Relaxed structures from a DFT study of the aqueous cleavage of the Si-N bond of SiF3-NH2 (a cluster model of silicon nitride) by HF2⁻; 3 further explicit waters

They can include metastable forms and fragments. Learned potentials proposed many of the starting structures.

The reactants' complex (5 F, 9 H, 1 N, 3 O and 1 Si atoms, charge -1, singlet), relaxed in B3LYP-D4 in a continuum of water:
19
pbc="F F F"
F -0.933 0.14 2.475
Si -1.893 -0.667 1.496
F -3.151 0.291 1.293
F -2.418 -1.912 2.341
N -1.145 -1.22 0.11
F -0.795 2.074 0.006
F -0.651 0.801 -1.896
O 1.804 -0.128 -2.325
O 1.843 -1.079 0.295
O 1.687 1.614 1.178
H -1.001 -0.591 -0.692
H -1.356 -2.17 -0.197
H -0.729 1.507 -0.909
H 2.399 0.629 -2.435
H 0.904 0.268 -2.215
H 1.941 -0.799 -0.646
H 0.883 -1.258 0.372
H 1.804 0.668 0.941
H 0.808 1.833 0.808

The products' complex (5 F, 9 H, 1 N, 3 O and 1 Si atoms, charge -1, singlet), relaxed in B3LYP-D4 in a continuum of water:
19
pbc="F F F"
F 1.3 -1.062 1.216
Si 0.704 0.561 1.469
F 0.637 0.223 3.142
F 0.125 2.141 1.772
N -0.825 -0.882 -1.63
F -0.891 -0.007 1.267
F 2.32 1.098 1.624
O -0.843 2.818 -1.295
O -0.047 -3.054 0.042
O 0.753 0.87 -0.282
H -0.604 -0.985 -2.625
H -1.051 3.445 -0.587
H 1.654 1.001 -0.607
H -1.802 -0.589 -1.532
H -0.255 2.142 -0.868
H -0.189 -0.164 -1.174
H 0.429 -2.372 0.572
H -0.737 -3.397 0.63
H -0.679 -1.787 -1.134

An intermediate (5 F, 9 H, 1 N, 3 O and 1 Si atoms, charge -1, singlet), relaxed in B3LYP-D4 in a continuum of water:
19
pbc="F F F"
F -0.484 1.662 2.066
Si 0.682 0.546 1.574
F 0.889 -0.067 3.128
F 1.93 1.666 1.799
N 0.525 1.259 -0.241
F -2.618 -0.094 0.05
F 1.781 -0.598 0.924
O -0.659 -0.603 1.245
O -1.243 -0.698 -2.206
O 1.149 -1.996 -1.457
H 0.016 2.147 -0.254
H 1.45 1.444 -0.64
H -1.852 -0.445 -1.476
H -1.71 -0.319 0.632
H -0.364 -1.482 0.964
H -1.297 0.022 -2.852
H 0.043 0.631 -0.896
H 0.328 -1.528 -1.719
H 1.433 -1.547 -0.64

An intermediate (5 F, 9 H, 1 N, 3 O and 1 Si atoms, charge -1, singlet), relaxed in B3LYP-D4 in a continuum of water:
19
pbc="F F F"
F -0.71 1.999 1.924
Si -0.087 1.337 0.5
F 1.096 0.47 1.348
F 0.938 2.663 0.291
N -1.459 2.309 -0.468
F 0.447 0.698 -0.996
F -1.193 0.033 0.628
O 2.764 -1.568 0.423
O -1.042 -2.666 0.35
O 0.828 -1.975 -1.626
H -1.424 3.313 -0.267
H -2.401 1.99 -0.223
H 0.174 -2.368 -1.006
H 2.249 -0.83 0.803
H 2.213 -1.841 -0.341
H 0.672 -1.015 -1.526
H -1.105 -1.707 0.546
H -0.597 -3.049 1.121
H -1.365 2.206 -1.482

An intermediate (5 F, 9 H, 1 N, 3 O and 1 Si atoms, charge -1, singlet), relaxed in B3LYP-D4 in a continuum of water:
19
pbc="F F F"
F 2.037 0.469 -0.431
Si 1.003 0.119 0.861
F 1.464 1.511 1.692
F 2.167 -0.818 1.628
N -0.198 -0.295 2.327
F -1.385 0.718 -1.977
F 0.358 -1.214 0.05
O -2.133 -1.744 -1.18
O 1.051 0.254 -3.073
O -0.342 1.122 0.114
H 0.139 0.09 3.215
H -0.298 -1.306 2.46
H -0.223 2.079 0.216
H -1.14 0.079 2.18
H 0.119 0.411 -2.801
H -0.82 0.925 -0.864
H 1.529 0.292 -2.224
H -1.343 -1.84 -0.62
H -1.985 -0.854 -1.574

An intermediate (5 F, 9 H, 1 N, 3 O and 1 Si atoms, charge -1, singlet), relaxed in B3LYP-D4 in a continuum of water:
19
pbc="F F F"
F 1.936 1.942 -1.89
Si 1.548 0.409 -1.435
F 2.606 0.528 -0.115
F 0.357 0.345 -2.639
N 2.345 -0.961 -2.045
F -3.398 -0.077 1.536
F -1.886 0.182 3.227
O -2.198 -0.019 -0.793
O 0.53 0.418 2.243
O 0.253 0.373 -0.276
H 2.046 -1.45 -2.883
H 3.174 -1.358 -1.615
H 0.402 0.378 0.748
H -2.682 -0.067 0.075
H 1.057 -0.33 2.564
H -2.65 0.051 2.386
H -0.371 0.308 2.651
H -0.739 0.211 -0.524
H -2.331 -0.883 -1.215

An intermediate (5 F, 9 H, 1 N, 3 O and 1 Si atoms, charge -1, singlet), relaxed in B3LYP-D4 in a continuum of water:
19
pbc="F F F"
F 2.722 1.464 -0.645
Si 1.398 0.59 -0.238
F 1.715 -0.521 -1.457
F 1.643 -0.561 0.901
N 1.13 1.82 1.225
F -1.955 -1.107 1.636
F -1.095 0.784 2.588
O -1.265 -2.448 -0.53
O -1.374 -0.605 -2.538
O -0.089 1.008 -0.784
H 0.941 2.774 0.901
H 1.936 1.876 1.854
H -1.509 -0.139 2.114
H -1.483 -1.938 0.291
H -1.353 -1.346 -1.879
H -0.857 -0.922 -3.294
H 0.313 1.52 1.792
H -0.476 0.467 -1.519
H -0.341 -2.718 -0.418

An intermediate (5 F, 9 H, 1 N, 3 O and 1 Si atoms, charge -1, singlet), relaxed in B3LYP-D4 in a continuum of water:
19
pbc="F F F"
F -1.875 1.399 2.705
Si -0.642 0.466 2.209
F 0.818 1.14 1.95
F -0.231 0.075 3.767
N -1.083 0.9 0.414
F 0.541 -0.376 -1.347
F -0.93 -1.095 1.848
O 2.743 -0.282 0.088
O 0.193 0.77 -3.671
O -0.671 -2.632 -0.728
H -2.041 0.624 0.173
H -0.449 0.432 -0.282
H -0.926 -2.446 0.188
H 1.927 -0.325 -0.474
H 2.461 0.224 0.864
H -0.198 -1.805 -1.004
H 0.351 0.328 -2.795
H 1.035 0.694 -4.142
H -1.023 1.909 0.238

An intermediate (5 F, 9 H, 1 N, 3 O and 1 Si atoms, charge -1, singlet), relaxed in B3LYP-D4 in a continuum of water:
19
pbc="F F F"
F 2.482 2.241 0.474
Si 1.31 1.13 0.215
F -0.055 1.755 -0.443
F 0.666 1.458 1.775
N 1.443 -0.545 0.6
F 1.914 0.856 -1.362
F -1.984 -1.178 -1.789
O -1.209 -1.469 0.452
O 0.383 -0.65 -3.183
O -1.899 0.505 2.211
H 2.03 -1.131 0.01
H 1.54 -0.807 1.58
H -1.665 -1.294 -0.799
H -1.607 -0.8 1.068
H -0.24 -1.224 0.447
H -0.452 -0.823 -2.706
H 0.918 -0.124 -2.559
H -2.543 1.151 1.881
H -1.03 0.95 2.126
